Relaxed surfaces of BaCa2O3 (P-3m1)

Miller indices refer to the conventional cell with roughly a = 3.5 Å, c = 8.8 Å. A slab's termination, or an adsorbate's site, needn't be the most stable one. Unless it was free, the lattice is the bulk crystal's, which may come from another functional.

A (10-12) slab (5 Ba, 10 Ca and 15 O atoms), relaxed in r2SCAN:
30
Lattice="3.5463 0 0 0 10.7639 0 0 0 26.1768" pbc="T T F"
Ba 0 7.368 7.76
O 1.773 5.285 7.992
Ca 0 3.533 8.147
O 1.773 1.844 8.223
O 1.773 9.279 8.181
Ca 0 0.171 8.271
O 0 3.482 10.454
Ba 1.773 5.577 10.52
O 0 7.533 10.524
O 0 0.099 10.595
Ca 1.773 1.817 10.567
Ca 1.773 9.154 10.582
Ca 0 0.05 13.004
O 1.773 1.716 12.964
Ba 0 3.754 13.088
O 1.773 9.136 13.088
O 1.773 5.792 13.213
Ca 0 7.457 13.173
Ca 1.773 5.69 15.61
O 0 7.408 15.582
Ca 1.773 9.117 15.595
Ba 1.773 1.93 15.656
O 0 4.026 15.723
O 0 10.739 15.653
Ca 0 7.336 17.906
Ca 0 3.975 18.03
O 1.773 5.663 17.954
O 1.773 8.993 17.995
O 1.773 2.223 18.185
Ba 0 0.14 18.417

A (10-11) slab (10 Ba, 20 Ca and 30 O atoms), relaxed in r2SCAN:
60
Lattice="7.0925 0 0 1.7731 9.3577 0 0 0 30.3052" pbc="T T F"
Ba 1.781 8.606 7.377
O 3.383 7.112 8.346
O 7.262 7.114 8.343
Ca 5.327 5.739 8.934
Ca 1.771 5.591 9.069
O 3.561 4.064 9.544
O 7.103 0.778 9.614
O 7.075 4.08 9.579
Ca 1.781 2.516 10.002
Ca 5.308 2.56 9.986
O 3.544 1.028 10.488
Ba 3.58 8.418 10.541
Ba 7.061 8.439 10.533
O 5.314 6.374 11.156
O 1.783 6.355 11.254
Ca 3.56 4.786 11.78
Ca 7.082 4.782 11.791
O 1.728 3.109 12.282
O 5.36 3.118 12.29
Ca 3.547 1.528 12.786
Ca 7.092 1.553 12.953
O 3.514 9.324 13.273
O 7.126 9.323 13.256
Ba 1.773 7.35 13.645
Ba 5.322 7.379 13.619
O 3.561 5.347 14.109
O 7.078 5.369 14.16
Ca 1.775 3.801 14.636
Ca 5.318 3.805 14.64
O 3.543 2.16 15.147
O 7.096 2.158 15.158
Ca 1.771 0.517 15.669
Ca 5.321 0.513 15.665
O 5.334 8.306 16.145
O 1.758 8.328 16.196
Ba 3.546 6.326 16.66
Ba 7.09 6.297 16.686
O 1.806 4.352 17.032
O 5.286 4.352 17.049
Ca 3.547 2.765 17.352
Ca 7.091 2.79 17.52
O 1.818 1.209 18.023
O 5.278 1.2 18.015
Ca 1.76 8.889 18.525
Ca 5.33 8.893 18.514
O 3.537 7.321 19.051
O 7.098 7.302 19.149
O 7.095 3.29 19.817
Ba 5.35 5.236 19.772
Ba 1.739 5.258 19.764
Ca 1.765 1.802 20.303
Ca 5.331 1.758 20.319
O 3.564 0.238 20.726
O 3.535 3.54 20.692
O 7.078 0.254 20.762
Ca 3.548 8.085 21.237
Ca 7.085 7.937 21.371
O 1.936 6.564 21.96
O 5.15 6.561 21.962
Ba 3.538 5.07 22.928

A (10-13) slab (10 Ba, 20 Ca and 30 O atoms), relaxed in r2SCAN:
60
Lattice="7.0925 0 0 1.7731 12.768 0 0 0 26.4309" pbc="T T F"
Ba 7.096 0.677 7.795
O 1.625 2.162 8.574
O 5.469 2.157 8.576
Ca 3.549 3.478 8.853
Ca 7.093 3.749 9.002
O 1.793 5.279 9.21
O 5.296 5.272 9.203
Ca 3.547 6.837 9.406
Ca 7.087 6.92 9.414
O 1.758 8.634 9.571
O 5.327 8.602 9.596
Ba 3.584 10.631 9.808
Ba 7.051 10.654 9.814
O 1.776 12.544 10.268
O 5.316 12.458 10.584
Ca 1.809 1.355 10.81
Ca 5.285 1.36 10.812
O 3.546 3.029 11.18
O 7.093 3.092 11.242
Ca 1.793 4.709 11.478
Ca 5.3 4.714 11.479
O 3.553 6.352 11.681
O 7.084 6.365 11.658
Ba 1.779 8.363 12.105
Ba 5.316 8.375 12.144
O 7.124 10.331 12.45
O 3.515 10.332 12.452
Ca 1.774 11.959 12.865
Ca 5.318 11.951 12.865
O 1.773 0.844 13.215
O 5.319 0.844 13.215
Ca 3.546 2.496 13.565
Ca 7.094 2.504 13.565
O 1.805 4.123 13.979
O 5.288 4.124 13.981
Ba 3.54 6.092 14.326
Ba 7.096 6.08 14.287
O 1.766 8.103 14.75
O 5.328 8.09 14.773
Ca 3.526 9.746 14.953
Ca 7.112 9.742 14.952
O 5.319 11.363 15.189
O 1.773 11.426 15.25
Ca 1.737 0.332 15.621
Ca 5.354 0.327 15.619
O 7.096 1.997 15.847
O 3.544 1.911 16.163
Ba 1.735 3.825 16.623
Ba 5.361 3.801 16.616
O 7.085 5.853 16.835
O 3.561 5.821 16.86
Ca 5.325 7.535 17.017
Ca 1.772 7.618 17.025
O 3.527 9.176 17.221
O 7.116 9.183 17.228
Ca 5.319 10.706 17.429
Ca 1.771 10.977 17.578
O 3.694 12.294 17.857
O 6.942 12.298 17.855
Ba 3.543 1.01 18.636
